Relaxed structures from a DFT study of Si in place of Hf at the 180° domain wall on (010) in polar orthorhombic (Pca21) HfO2

They can include metastable forms and reference structures, such as a clean host or a free molecule. Learned potentials proposed many of the starting structures, and made any amorphous part.

The defect with the wall at one place (Hf71O144Si), relaxed in r2SCAN+rVV10:
216
Lattice="5.0433 5.2312 0 -5.0433 5.2312 0 -0.0006 0.0002 45.3435" pbc="T T T"
Hf 0.083 2.531 1.203
Hf -2.437 5.325 1.204
Hf 2.606 5.324 1.203
Hf 0.083 7.762 1.203
O 1.803 1.893 2.229
O -0.719 5.965 2.23
O 4.325 5.965 2.23
O 1.803 7.124 2.229
O -0.791 3.379 2.82
O -3.313 4.478 2.82
O 1.731 4.478 2.82
O -0.791 8.61 2.82
Hf -2.522 2.772 3.874
Hf 2.521 2.772 3.874
Hf 0 5.085 3.874
Hf -0.001 10.317 3.874
O -1.25 1.421 4.87
O -3.772 6.436 4.87
O 1.271 6.436 4.87
O -1.25 6.653 4.87
O 1.274 3.826 5.238
O -1.248 4.031 5.238
O 3.795 4.031 5.238
O 1.274 9.058 5.238
Hf 0.007 2.46 6.227
Hf -2.515 5.397 6.227
Hf 2.528 5.397 6.227
Hf 0.007 7.692 6.227
O 1.815 1.92 7.223
O -0.707 5.937 7.223
O 4.336 5.937 7.223
O 1.815 7.152 7.223
O -0.708 3.319 7.92
O -3.23 4.539 7.92
O 1.813 4.539 7.92
O -0.708 8.55 7.92
Hf -2.522 2.783 8.909
Hf 2.521 2.783 8.909
Hf -0.001 5.074 8.909
Hf -0.001 10.306 8.909
O -1.265 1.414 9.906
O -3.786 6.444 9.906
O 1.257 6.444 9.906
O -1.265 6.646 9.906
O 1.26 3.818 10.274
O -1.261 4.04 10.274
O 3.782 4.04 10.274
O 1.26 9.049 10.274
Hf -0.021 2.472 11.263
Hf -2.542 5.386 11.262
Hf 2.501 5.386 11.262
Hf -0.021 7.703 11.263
O 1.701 1.858 12.325
O -0.821 6 12.325
O 4.222 6 12.325
O 1.701 7.089 12.325
O -0.749 3.348 12.913
O -3.271 4.509 12.912
O 1.773 4.509 12.912
O -0.749 8.579 12.913
Hf -2.472 2.714 13.933
Hf 2.571 2.714 13.933
Hf 0.051 5.146 13.932
Hf 0.051 10.377 13.932
O -1.298 1.476 15.16
O 1.234 3.689 15.155
O -1.289 4.174 15.153
O 3.755 4.174 15.154
O -3.819 6.386 15.156
O 1.224 6.387 15.155
O -1.298 6.708 15.161
O 1.233 8.92 15.155
Hf -0.111 2.717 16.368
Hf -2.631 5.149 16.368
Hf 2.411 5.149 16.368
Hf -0.112 7.948 16.369
O -1.835 3.352 17.395
O 3.208 3.353 17.398
O 0.685 4.517 17.394
O 0.687 9.747 17.397
O 0.748 1.868 17.989
O -1.774 5.999 17.988
O 3.269 6.001 17.988
O 0.748 7.099 17.989
Hf -0.046 0.161 19.04
Hf -0.046 5.39 19.038
Hf -2.569 7.707 19.04
Hf 2.476 7.709 19.04
O 1.198 3.824 20.033
O -1.325 4.043 20.034
O 3.72 4.044 20.038
O 1.195 9.057 20.039
O -1.327 1.42 20.402
O -3.849 6.446 20.409
O 1.194 6.452 20.404
O -1.326 6.652 20.404
Hf -0.068 2.79 21.397
Hf -2.584 5.077 21.394
Hf 2.452 5.081 21.39
Hf -0.067 8.02 21.389
O -1.887 3.318 22.388
O 3.166 3.331 22.39
O 0.632 4.554 22.373
O 0.655 9.764 22.41
O 0.639 1.929 23.09
O -1.885 5.945 23.081
O 3.156 5.95 23.083
O 0.631 7.168 23.093
Hf -0.082 0.181 24.072
Hf -0.069 5.41 24.076
Hf -2.58 7.692 24.076
Hf 2.426 7.695 24.081
O 1.183 3.84 25.03
O -1.354 4.037 25.04
O 3.704 4.042 25.061
O 1.155 9.058 25.158
O -1.343 1.418 25.424
O -3.862 6.445 25.45
O 1.19 6.43 25.439
O -1.323 6.649 25.432
Hf -0.081 2.79 26.377
Hf -2.614 5.064 26.431
Hf 2.468 5.069 26.42
Hf -0.092 8.01 26.493
O -1.872 3.318 27.368
O 3.114 3.26 27.367
O 0.711 4.463 27.424
O 0.603 9.811 27.671
O -1.735 5.923 28.001
O 0.509 1.834 28.091
O 3.347 5.848 28.104
O 0.784 7.102 28.053
Si -0.159 0.292 28.933
Hf -2.662 7.532 28.988
Hf 0.01 5.386 29.067
Hf 2.56 7.657 29.075
O -0.93 9.491 29.95
O -1.182 4.058 30.037
O 1.392 3.704 30.085
O -3.878 6.056 30.072
O 1.494 8.768 30.294
O -1.203 1.453 30.379
O 1.263 6.299 30.405
O -1.345 6.698 30.382
Hf 2.666 5.067 31.336
Hf 0.007 2.822 31.433
Hf -2.567 5.04 31.367
Hf 0.028 7.978 31.385
O -1.748 8.579 32.34
O -1.695 3.365 32.439
O -4.286 4.498 32.431
O 0.811 4.519 32.395
O 0.852 1.849 32.969
O -1.73 5.948 33.043
O 3.317 5.967 33.043
O 0.78 7.142 33.073
Hf 0.046 5.386 34.038
Hf -2.454 7.676 34.035
Hf 0.046 0.161 34.07
Hf 2.56 7.682 34.074
O 1.302 3.811 35.033
O 3.822 4.015 35.027
O -1.219 4.024 35.058
O 1.303 9.058 35.06
O -1.224 1.403 35.431
O 1.297 6.438 35.431
O -3.743 6.455 35.405
O -1.226 6.636 35.429
Hf 0.04 2.789 36.402
Hf -2.484 5.071 36.404
Hf 2.557 5.058 36.401
Hf 0.036 8.008 36.406
O -1.78 3.319 37.405
O -4.308 4.54 37.397
O 0.745 4.535 37.4
O -1.78 8.544 37.397
O 0.734 1.919 38.098
O -1.789 5.93 38.104
O 3.248 5.928 38.099
O 0.729 7.153 38.105
Hf 0.019 0.164 39.085
Hf 0.021 5.394 39.089
Hf -2.5 7.686 39.087
Hf 2.543 7.686 39.087
O 1.279 3.824 40.084
O -1.242 4.027 40.086
O 3.801 4.026 40.083
O 1.279 9.056 40.083
O -1.247 1.419 40.452
O -3.768 6.432 40.452
O 1.275 6.431 40.454
O -1.246 6.649 40.454
Hf 0.028 2.769 41.44
Hf -2.494 5.082 41.44
Hf 2.55 5.082 41.44
Hf 0.029 8 41.439
O -1.698 3.38 42.505
O -4.22 4.47 42.505
O 0.825 4.47 42.505
O -1.697 8.611 42.504
O 0.741 1.887 43.09
O -1.782 5.962 43.091
O 3.262 5.962 43.09
O 0.74 7.119 43.09
Hf -0.062 0.091 44.11
Hf -0.063 5.323 44.109
Hf -2.585 7.76 44.109
Hf 2.458 7.76 44.109
O -1.253 1.552 45.331
O 1.277 3.766 45.334
O -1.244 4.088 45.337
O 3.799 4.088 45.337
O -3.775 6.302 45.333
O 1.268 6.301 45.333
O -1.253 6.784 45.331
O 1.277 8.997 45.333

The defect with the wall at one place (Hf71O144Si), relaxed in r2SCAN+rVV10:
216
Lattice="5.0433 5.2312 0 -5.0433 5.2312 0 -0.0006 0.0002 45.3435" pbc="T T T"
O -1.279 1.542 0.02
O 1.253 3.754 0.025
O -1.27 4.075 0.02
O 3.774 4.076 0.021
O -3.801 6.288 0.019
O 1.242 6.288 0.018
O -1.28 6.773 0.019
O 1.252 8.986 0.024
Hf 0.066 2.514 1.233
Hf -2.457 5.313 1.232
Hf 2.586 5.313 1.232
Hf 0.065 7.746 1.232
O 1.789 1.878 2.262
O -0.731 5.946 2.259
O 4.31 5.947 2.261
O 1.789 7.11 2.26
O -0.793 3.363 2.853
O -3.314 4.462 2.853
O 1.729 4.463 2.853
O -0.794 8.595 2.853
Hf -2.521 2.753 3.904
Hf 2.523 2.755 3.904
Hf 0.001 5.072 3.902
Hf 0.001 10.301 3.904
O -1.241 1.405 4.904
O -3.766 6.418 4.903
O 1.279 6.419 4.899
O -1.244 6.639 4.897
O 1.281 3.811 5.268
O -1.239 4.01 5.269
O 3.804 4.016 5.273
O 1.282 9.042 5.267
Hf 0.022 2.442 6.253
Hf -2.497 5.381 6.254
Hf 2.538 5.385 6.258
Hf 0.022 7.672 6.261
O -0.678 5.909 7.238
O 1.832 1.9 7.254
O 4.342 5.929 7.275
O 1.841 7.144 7.252
O -3.202 4.513 7.947
O 1.84 4.517 7.946
O -0.676 3.294 7.958
O -0.685 8.534 7.954
Hf -2.471 2.767 8.945
Hf 2.534 2.771 8.94
Hf 0.023 5.052 8.941
Hf 0.037 10.282 8.936
O -3.751 6.42 9.926
O 1.308 6.426 9.905
O -1.229 6.623 9.894
O -1.201 1.404 10.023
O 1.277 3.813 10.296
O -1.236 4.032 10.304
O 3.816 4.018 10.314
O 1.297 9.044 10.288
Hf 0.035 7.672 11.241
Hf -2.514 5.394 11.284
Hf 2.568 5.399 11.295
Hf 0.045 2.452 11.357
O 1.883 1.971 12.232
O 1.826 7.144 12.232
O -0.757 6 12.289
O 4.393 5.883 12.536
O -0.83 3.361 12.918
O 1.689 4.54 12.866
O -3.393 4.615 12.967
O -0.555 8.629 12.956
Si 0.113 10.169 13.798
Hf -2.607 2.806 13.938
Hf 2.615 2.932 13.852
Hf -0.057 5.076 13.931
O 0.882 0.972 14.814
O 3.83 4.406 14.938
O 1.134 6.405 14.901
O -1.44 6.759 14.949
O -1.542 1.694 15.158
O 1.297 3.765 15.246
O 1.154 9.011 15.24
O -1.311 4.163 15.269
Hf -0.077 2.486 16.248
Hf -2.713 5.397 16.199
Hf 2.519 5.423 16.231
Hf -0.056 7.643 16.296
O 1.699 1.884 17.204
O -0.859 5.944 17.259
O 4.237 5.965 17.295
O 1.647 7.1 17.302
O -0.9 8.615 17.833
O -0.828 3.321 17.937
O -3.366 4.497 17.906
O 1.681 4.516 17.907
Hf -2.608 2.782 18.938
Hf 2.406 2.787 18.899
Hf -0.095 5.077 18.901
Hf -0.094 10.303 18.934
O 1.173 1.217 19.891
O -1.351 1.406 19.924
O 1.171 6.44 19.922
O -1.351 6.652 19.898
O 1.178 3.827 20.293
O -1.346 4.026 20.295
O 3.695 4.008 20.269
O 1.176 9.061 20.294
Hf -0.085 2.456 21.27
Hf -2.606 5.405 21.264
Hf 2.435 5.392 21.267
Hf -0.088 7.675 21.266
O 1.732 1.919 22.261
O -0.793 5.929 22.264
O 4.26 5.923 22.261
O 1.731 7.145 22.269
O -0.777 3.31 22.969
O -3.297 4.535 22.963
O 1.741 4.533 22.968
O -0.782 8.544 22.962
Hf -0.067 10.299 23.949
Hf -2.591 2.777 23.95
Hf 2.452 2.777 23.951
Hf -0.07 5.069 23.952
O -1.328 1.407 24.947
O -3.849 6.437 24.947
O -1.328 6.64 24.948
O 1.193 6.436 24.95
O 1.198 3.814 25.318
O -1.323 4.032 25.318
O 3.72 4.031 25.316
O 1.199 9.045 25.316
Hf -0.077 2.463 26.303
Hf -2.599 5.382 26.304
Hf 2.446 5.381 26.304
Hf -0.076 7.695 26.304
O 1.649 1.852 27.369
O -0.873 5.993 27.369
O 4.172 5.992 27.369
O 1.65 7.083 27.369
O -0.788 3.343 27.954
O -3.31 4.5 27.954
O 1.734 4.501 27.955
O -0.789 8.575 27.954
Hf -2.506 2.703 28.973
Hf 2.537 2.702 28.973
Hf 0.015 5.14 28.973
Hf 0.015 10.371 28.973
O -1.325 1.466 30.198
O 1.206 3.679 30.196
O -1.315 4.162 30.197
O 3.728 4.162 30.197
O -3.847 6.375 30.2
O 1.196 6.375 30.201
O -1.326 6.697 30.199
O 1.206 8.911 30.196
Hf -0.131 2.701 31.41
Hf -2.653 5.139 31.411
Hf 2.39 5.138 31.411
Hf -0.131 7.932 31.41
O -1.85 3.34 32.437
O 3.193 3.34 32.438
O 0.672 4.498 32.438
O 0.672 9.73 32.438
O 0.744 1.853 33.028
O -1.778 5.985 33.028
O 3.265 5.985 33.028
O 0.743 7.084 33.028
Hf -0.047 0.146 34.081
Hf -0.047 5.377 34.082
Hf -2.568 7.691 34.081
Hf 2.475 7.691 34.081
O 1.204 3.81 35.078
O -1.318 4.027 35.077
O 3.725 4.027 35.078
O 1.203 9.041 35.078
O -1.321 1.405 35.446
O -3.842 6.432 35.446
O 1.201 6.432 35.446
O -1.321 6.636 35.446
Hf -0.054 2.771 36.435
Hf -2.575 5.066 36.434
Hf 2.468 5.066 36.434
Hf -0.054 8.002 36.435
O -1.861 3.311 37.431
O 3.182 3.311 37.431
O 0.66 4.525 37.431
O 0.66 9.756 37.431
O 0.661 1.913 38.128
O -1.86 5.923 38.128
O 3.183 5.923 38.128
O 0.662 7.144 38.128
Hf -0.046 0.157 39.117
Hf -0.046 5.388 39.117
Hf -2.568 7.679 39.117
Hf 2.476 7.679 39.117
O 1.218 3.817 40.114
O -1.303 4.019 40.114
O 3.74 4.019 40.114
O 1.218 9.048 40.114
O -1.307 1.413 40.482
O -3.829 6.422 40.482
O 1.214 6.422 40.482
O -1.307 6.644 40.482
Hf -0.026 2.759 41.471
Hf -2.548 5.076 41.47
Hf 2.496 5.076 41.47
Hf -0.026 7.99 41.471
O -1.748 3.373 42.533
O -4.269 4.462 42.533
O 0.774 4.462 42.533
O -1.748 8.604 42.533
O 0.702 1.883 43.121
O -1.819 5.953 43.12
O 3.224 5.953 43.12
O 0.702 7.114 43.12
Hf 2.425 2.517 44.141
Hf -0.098 5.316 44.139
Hf 4.946 5.316 44.14
Hf 2.426 7.748 44.141

The defect with the wall at one place (Hf71O144Si), relaxed in r2SCAN+rVV10:
216
Lattice="5.0433 5.2312 0 -5.0433 5.2312 0 -0.0006 0.0002 45.3435" pbc="T T T"
O 1.26 3.768 -0.002
O -1.262 4.09 -0.001
O 3.781 4.09 -0.001
O -3.793 6.303 -0.004
O 1.25 6.303 -0.004
O 1.26 8.999 -0.002
Hf 0.065 2.533 1.21
Hf -2.456 5.326 1.21
Hf 2.587 5.326 1.21
Hf 0.065 7.764 1.21
O 1.785 1.893 2.237
O -0.737 5.966 2.237
O 4.306 5.966 2.237
O 1.785 7.125 2.237
O -0.81 3.38 2.827
O -3.331 4.479 2.827
O 1.712 4.479 2.827
O -0.81 8.611 2.827
Hf -2.541 2.773 3.881
Hf 2.502 2.773 3.881
Hf -0.019 5.087 3.881
Hf -0.019 10.318 3.881
O -1.269 1.423 4.877
O -3.791 6.437 4.877
O 1.252 6.437 4.877
O -1.269 6.654 4.877
O 1.255 3.827 5.245
O -1.267 4.032 5.245
O 3.776 4.032 5.245
O 1.255 9.059 5.245
Hf -0.012 2.461 6.234
Hf -2.534 5.398 6.234
Hf 2.51 5.398 6.234
Hf -0.012 7.693 6.234
O 1.796 1.921 7.231
O -0.726 5.938 7.231
O 4.317 5.938 7.23
O 1.796 7.153 7.23
O -0.728 3.32 7.928
O -3.249 4.54 7.928
O 1.794 4.54 7.928
O -0.727 8.551 7.928
Hf -2.542 2.785 8.916
Hf 2.502 2.784 8.917
Hf -0.02 5.075 8.917
Hf -0.02 10.307 8.917
O -1.284 1.415 9.912
O -3.805 6.444 9.914
O 1.238 6.445 9.913
O -1.284 6.646 9.914
O 1.241 3.819 10.281
O -1.281 4.041 10.281
O 3.763 4.041 10.281
O 1.241 9.051 10.282
Hf -0.041 2.473 11.27
Hf -2.562 5.386 11.271
Hf 2.482 5.388 11.269
Hf -0.039 7.704 11.271
O 1.681 1.858 12.334
O -0.839 6 12.332
O 4.205 5.999 12.33
O 1.684 7.091 12.331
O -0.77 3.349 12.919
O -3.29 4.511 12.923
O 1.754 4.51 12.918
O -0.767 8.581 12.921
Hf -2.494 2.716 13.943
Hf 2.553 2.715 13.938
Hf 0.032 5.143 13.938
Hf 0.032 10.38 13.941
O -1.316 1.479 15.162
O 1.216 3.685 15.16
O -1.308 4.173 15.161
O 3.738 4.175 15.165
O -3.839 6.38 15.17
O 1.206 6.388 15.157
O -1.317 6.709 15.163
O 1.21 8.921 15.17
Hf -0.129 2.716 16.382
Hf -2.646 5.147 16.379
Hf 2.392 5.154 16.373
Hf -0.134 7.942 16.375
O -1.844 3.355 17.412
O 3.207 3.371 17.415
O 0.672 4.517 17.392
O 0.702 9.721 17.445
O 0.745 1.859 17.989
O -1.776 6.016 17.974
O 3.262 6.018 17.981
O 0.735 7.096 17.99
Hf -0.076 0.162 19.042
Hf -0.061 5.39 19.044
Hf -2.573 7.708 19.044
Hf 2.432 7.717 19.05
O 1.176 3.815 20.019
O -1.363 4.062 20.032
O 3.698 4.066 20.054
O 1.151 9.033 20.153
O -1.348 1.436 20.383
O -3.867 6.428 20.411
O 1.187 6.413 20.396
O -1.326 6.665 20.388
Hf -0.086 2.783 21.359
Hf -2.623 5.065 21.417
Hf 2.462 5.078 21.405
Hf -0.101 7.997 21.473
O -1.863 3.324 22.358
O 3.119 3.268 22.354
O 0.716 4.457 22.41
O 0.615 9.802 22.66
O -1.72 5.935 22.969
O 0.802 7.091 23.02
O 0.527 1.826 23.061
O 3.363 5.855 23.078
Si -0.149 0.286 23.91
Hf 0.012 5.385 24.045
Hf -2.658 7.536 23.968
Hf 2.563 7.658 24.057
O -0.928 9.494 24.93
O -1.181 4.062 25.019
O 1.394 3.703 25.067
O -3.876 6.056 25.051
O 1.496 8.768 25.277
O -1.203 1.458 25.365
O 1.265 6.299 25.382
O -1.343 6.699 25.361
Hf -2.566 5.042 26.349
Hf 2.668 5.07 26.317
Hf 0.008 2.825 26.415
Hf 0.029 7.979 26.367
O -1.747 8.581 27.32
O -1.694 3.368 27.422
O -4.286 4.502 27.411
O 0.813 4.523 27.376
O 0.853 1.851 27.951
O -1.727 5.951 28.023
O 3.318 5.969 28.025
O 0.782 7.145 28.054
Hf 0.049 5.389 29.019
Hf -2.452 7.678 29.017
Hf 0.048 0.164 29.052
Hf 2.563 7.683 29.057
O 1.305 3.815 30.013
O -1.217 4.025 30.038
O 3.824 4.016 30.007
O 1.305 9.061 30.039
O -1.221 1.403 30.414
O 1.3 6.442 30.414
O -3.74 6.46 30.387
O -1.224 6.637 30.411
Hf 0.041 2.793 31.383
Hf -2.483 5.072 31.384
Hf 2.558 5.059 31.381
Hf 0.037 8.012 31.386
O -1.788 3.315 32.379
O -4.316 4.549 32.37
O 0.737 4.543 32.374
O -1.788 8.54 32.371
O 0.733 1.926 33.084
O -1.791 5.928 33.09
O 3.247 5.926 33.085
O 0.727 7.16 33.091
Hf 0.028 0.172 34.068
Hf 0.03 5.402 34.072
Hf -2.492 7.682 34.071
Hf 2.551 7.683 34.069
O 1.286 3.84 35.045
O -1.235 4.015 35.047
O 3.808 4.014 35.044
O 1.286 9.072 35.044
O -1.238 1.398 35.442
O -3.76 6.457 35.443
O 1.283 6.456 35.445
O -1.238 6.629 35.445
Hf 0.023 2.788 36.41
Hf -2.499 5.067 36.41
Hf 2.545 5.067 36.41
Hf 0.024 8.019 36.409
O -1.802 3.314 37.404
O -4.323 4.541 37.403
O 0.721 4.54 37.404
O -1.801 8.545 37.403
O 0.707 1.927 38.113
O -1.815 5.928 38.113
O 3.229 5.929 38.113
O 0.707 7.158 38.113
Hf 0.003 0.167 39.095
Hf 0.003 5.398 39.094
Hf -2.519 7.688 39.094
Hf 2.524 7.688 39.095
O 1.262 3.828 40.09
O -1.26 4.028 40.09
O 3.783 4.028 40.09
O 1.262 9.059 40.09
O -1.264 1.42 40.461
O -3.786 6.435 40.461
O 1.257 6.435 40.461
O -1.264 6.652 40.461
Hf 0.011 2.772 41.446
Hf -2.511 5.084 41.447
Hf 2.532 5.084 41.447
Hf 0.011 8.003 41.446
O -1.716 3.382 42.511
O -4.238 4.474 42.511
O 0.805 4.474 42.511
O -1.716 8.614 42.511
O 0.722 1.891 43.098
O -1.8 5.965 43.098
O 3.243 5.965 43.098
O 0.722 7.123 43.098
Hf -0.081 0.094 44.116
Hf 2.44 2.532 44.116
Hf -0.081 5.325 44.116
Hf 2.44 7.763 44.116
O -1.272 1.554 45.339
O -1.272 6.786 45.339

The defect with the wall at one place (Hf71O144Si), relaxed in r2SCAN+rVV10:
216
Lattice="5.0433 5.2312 0 -5.0433 5.2312 0 -0.0006 0.0002 45.3435" pbc="T T T"
O -1.278 1.554 0.005
O 1.244 3.767 0.012
O -1.278 6.785 0.005
O 1.244 8.998 0.012
Hf 0.068 2.516 1.221
Hf -2.466 5.314 1.215
Hf 2.577 5.314 1.215
Hf 0.068 7.748 1.221
O 1.782 1.869 2.241
O -0.735 5.937 2.234
O 4.308 5.937 2.234
O 1.782 7.1 2.241
O -0.814 3.356 2.828
O -3.332 4.451 2.828
O 1.711 4.451 2.828
O -0.814 8.588 2.828
Hf -2.539 2.746 3.89
Hf 2.505 2.746 3.89
Hf -0.018 5.06 3.885
Hf -0.018 10.291 3.885
O -1.262 1.392 4.874
O -3.783 6.407 4.874
O 1.26 6.407 4.874
O -1.262 6.623 4.874
O 1.257 3.8 5.247
O -1.263 3.998 5.246
O 3.78 3.998 5.246
O 1.257 9.032 5.247
Hf -0.002 2.424 6.236
Hf -2.524 5.367 6.239
Hf 2.519 5.367 6.239
Hf -0.001 7.655 6.236
O 1.818 1.893 7.221
O -0.702 5.893 7.22
O 4.341 5.893 7.221
O 1.818 7.125 7.221
O -0.711 3.278 7.931
O -3.23 4.504 7.931
O 1.813 4.504 7.931
O -0.711 8.509 7.931
Hf -2.531 2.748 8.923
Hf 2.512 2.748 8.922
Hf -0.011 5.029 8.92
Hf -0.011 10.259 8.92
O -1.268 1.356 9.889
O -3.789 6.414 9.889
O 1.255 6.415 9.888
O -1.268 6.588 9.888
O 1.252 3.799 10.287
O -1.268 3.97 10.288
O 3.775 3.971 10.288
O 1.252 9.03 10.288
Hf -0.008 2.405 11.258
Hf -2.531 5.357 11.261
Hf 2.512 5.358 11.26
Hf -0.009 7.637 11.259
O -0.703 5.877 12.241
O 4.336 5.881 12.246
O -3.227 7.111 12.243
O 1.815 7.11 12.246
O -0.704 3.261 12.958
O -3.221 4.492 12.958
O 1.821 4.492 12.956
O -0.704 8.491 12.957
Hf -2.521 2.729 13.945
Hf 2.518 2.73 13.945
Hf -0.004 5.014 13.941
Hf -0.006 10.247 13.944
O -1.26 1.354 14.937
O -3.789 6.391 14.918
O 1.261 6.391 14.925
O -1.264 6.574 14.918
O 1.255 3.771 15.296
O -1.259 3.967 15.315
O 3.78 3.971 15.31
O 1.258 8.998 15.301
Hf -0.008 2.417 16.302
Hf -2.537 5.333 16.283
Hf 2.502 5.335 16.29
Hf -0.007 7.627 16.288
O -0.778 5.895 17.31
O 4.255 5.92 17.339
O -3.275 7.05 17.289
O 1.748 7.039 17.344
O -3.246 4.396 17.936
O 1.777 4.429 17.926
O -0.716 8.486 17.944
O -0.711 3.24 18
Hf 0.075 10.266 18.909
Hf -2.481 2.681 19.005
Hf 2.545 2.69 18.961
Hf 0.056 5.089 18.959
O -3.716 6.299 19.917
O 1.309 6.313 20.066
O -1.225 6.725 20.115
O -1.289 4.186 20.223
O 3.772 4.168 20.173
O -1.276 1.489 20.288
O 1.261 3.697 20.257
O 1.27 8.902 20.341
Hf -0.104 2.705 21.427
Hf -2.684 5.248 21.43
Hf 2.507 5.207 21.443
Hf -0.103 7.81 21.438
O 1.342 1.655 22.371
O -1.581 8.748 22.47
O -1.549 3.56 22.613
O 1.054 4.234 22.669
O -1.283 6.223 22.697
O 1.297 6.829 22.668
O -4.178 4.368 22.807
O 3.883 6.114 23.003
Hf 2.415 2.507 23.838
Si 4.989 5.214 23.911
Hf -0.02 5.295 23.958
Hf 2.554 7.716 24.061
O -4.02 6.118 24.847
O 4.005 4.288 24.934
O -1.243 4.184 25.112
O 1.342 3.63 25.168
O 1.132 6.303 25.267
O -1.479 6.784 25.293
O 1.415 8.784 25.292
O -1.437 1.581 25.552
Hf -2.68 5.15 26.338
Hf 2.537 5.141 26.366
Hf -0.083 7.981 26.377
Hf -0.123 2.888 26.459
O 3.247 3.436 27.35
O -4.401 4.586 27.37
O 0.742 4.596 27.406
O -1.798 3.511 27.489
O 0.796 1.893 27.933
O -1.77 6.059 27.977
O 0.736 7.195 28.033
O 3.221 6.026 28.077
Hf -0.039 5.451 29.041
Hf -2.532 7.747 29.024
Hf -0.038 0.209 29.053
Hf 2.489 7.748 29.078
O 1.221 3.87 30.021
O 3.744 4.076 30.026
O 1.216 9.117 30.036
O -1.296 4.098 30.066
O 1.226 1.28 30.379
O -1.292 1.464 30.432
O 1.215 6.5 30.423
O -1.306 6.703 30.403
Hf -0.032 2.846 31.401
Hf -2.566 5.132 31.401
Hf 2.483 5.117 31.395
Hf -0.041 8.066 31.403
O -1.863 3.367 32.389
O 3.182 3.361 32.38
O -4.388 4.598 32.377
O 0.67 4.594 32.386
O 0.674 1.97 33.089
O -1.847 5.98 33.092
O 3.185 5.974 33.095
O 0.663 7.209 33.1
Hf -0.033 0.218 34.084
Hf -0.028 5.449 34.087
Hf -2.55 7.729 34.084
Hf 2.492 7.729 34.082
O 1.228 9.116 35.05
O 1.228 3.883 35.052
O -1.291 4.058 35.054
O 3.751 4.056 35.052
O -1.291 1.44 35.45
O -3.813 6.499 35.449
O 1.23 6.498 35.453
O -1.292 6.671 35.451
Hf -0.028 2.826 36.424
Hf -2.551 5.107 36.421
Hf 2.493 5.106 36.422
Hf -0.027 8.058 36.423
O -1.852 3.35 37.408
O 3.192 3.35 37.408
O -4.372 4.578 37.409
O 0.673 4.577 37.41
O 0.666 1.961 38.119
O -1.854 5.962 38.119
O 3.19 5.962 38.118
O 0.666 7.192 38.12
Hf -0.034 0.199 39.108
Hf -0.035 5.43 39.108
Hf -2.555 7.719 39.105
Hf 2.488 7.719 39.105
O 1.226 3.857 40.094
O -1.294 4.055 40.093
O 3.749 4.055 40.093
O 1.226 9.088 40.094
O -1.295 1.447 40.465
O -3.815 6.464 40.466
O 1.228 6.464 40.466
O -1.295 6.679 40.466
Hf -0.018 2.795 41.459
Hf -2.54 5.109 41.454
Hf 2.503 5.109 41.454
Hf -0.018 8.026 41.459
O -1.749 3.402 42.511
O -4.268 4.5 42.51
O 0.776 4.5 42.511
O -1.749 8.633 42.511
O 0.702 1.918 43.106
O -1.815 5.986 43.099
O 3.228 5.986 43.099
O 0.702 7.149 43.106
Hf -0.1 0.107 44.124
Hf 2.434 2.541 44.129
Hf -0.1 5.338 44.124
Hf 2.434 7.772 44.129
O -1.283 4.088 45.325
O 3.76 4.088 45.325
O -3.795 6.301 45.335
O 1.248 6.301 45.335
